Computed properties of Sc2TeSeCl2 (C2/c)

This crystal was modelled from ScSCl (Pmmn; itself a constructed crystal) by replacing S by Se, then replacing 50% of the Se by Te in an ordered pattern.

Method
The geometry is from HSE06+D3 (VASP, 450 eV cutoff) under symmetry constraints. Values from r2SCAN+D3(BJ) (VASP) and the machine-learned potential PET-MAD-S 1.6+D3(BJ) follow a separate relaxation.

Computing times, on virtual CPUs of a shared Intel Xeon server
Method | k-points | One run
HSE06+D3 (VASP) | 3×3×3 | 24 min on 16 CPUs
r2SCAN+D3(BJ) (VASP) | 4×4×4 | 5.4 min on 2 CPUs
mBJ (VASP) | 4×4×4 | 7.7 min on 2 CPUs
CAM-B3LYP (VASP) | 2×2×2 | 4.7 min on 8 CPUs
PET-MAD-S 1.6+D3(BJ) | n/a | under 1 s on 1 CPU
One run is the wall time to compute the 12-atom cell from scratch, at fixed geometry with those k-points, plus any analysis of its bands, orbitals and charges, which differs between methods. Semilocal runs correct the energies, forces and stresses of HSE06+D3 (VASP) for a coarse k-mesh, and a single run's time leaves them out.

Spin-orbit coupling is left out of the properties listed below, though the crystal holds Te. HSE06+D3 (VASP): In tests on layered crystals, this functional mostly had a layer's own lattice within 1%, but put the layers 2 to 3% too far apart. The HSE06+D3 k-mesh is coarse, which can put its gap about 0.05 eV off.

Structure
Monoclinic, C2/c (No. 15), with a = 7.618 Å, b = 15.357 Å, c = 6.748 Å, β = 124.2°
Te 4e (0, 0.4326, 1/4)
Se 4e (0, 0.0533, 3/4)
Cl 4e (0, 0.1802, 1/4), 4e (0, 0.6789, 1/4)
Sc 8f (0.239, 0.0731, 0.231)

Properties
Property | Method and value
Band gap (eV) | HSE06+D3 gives 1.73, r2SCAN+D3(BJ) gives 1.15
Formation energy (eV/atom) | r2SCAN+D3(BJ) gives −2.024, PET-MAD-S 1.6+D3(BJ) gives −2.050
Volume per atom (Å³) | HSE06+D3 gives 27.19, r2SCAN+D3(BJ) gives 26.57, PET-MAD-S 1.6+D3(BJ) gives 26.65
Bulk modulus (GPa) | PET-MAD-S 1.6+D3(BJ) gives 28

In HSE06+D3 the gap is indirect. CAM-B3LYP typically makes a semiconductor's gap 2.5 eV too wide. The hybrid CAM-B3LYP in the program VASP disagrees on the band gap, giving 4.46 eV.

Stability
At 0 K, PET-MAD-S 1.6+D3(BJ) finds no imaginary vibration in a supercell of 48 atoms. Its HSE06+D3 energy of mixing from ScSeCl and ScTeCl in the Pmmn structure is +9 meV/atom.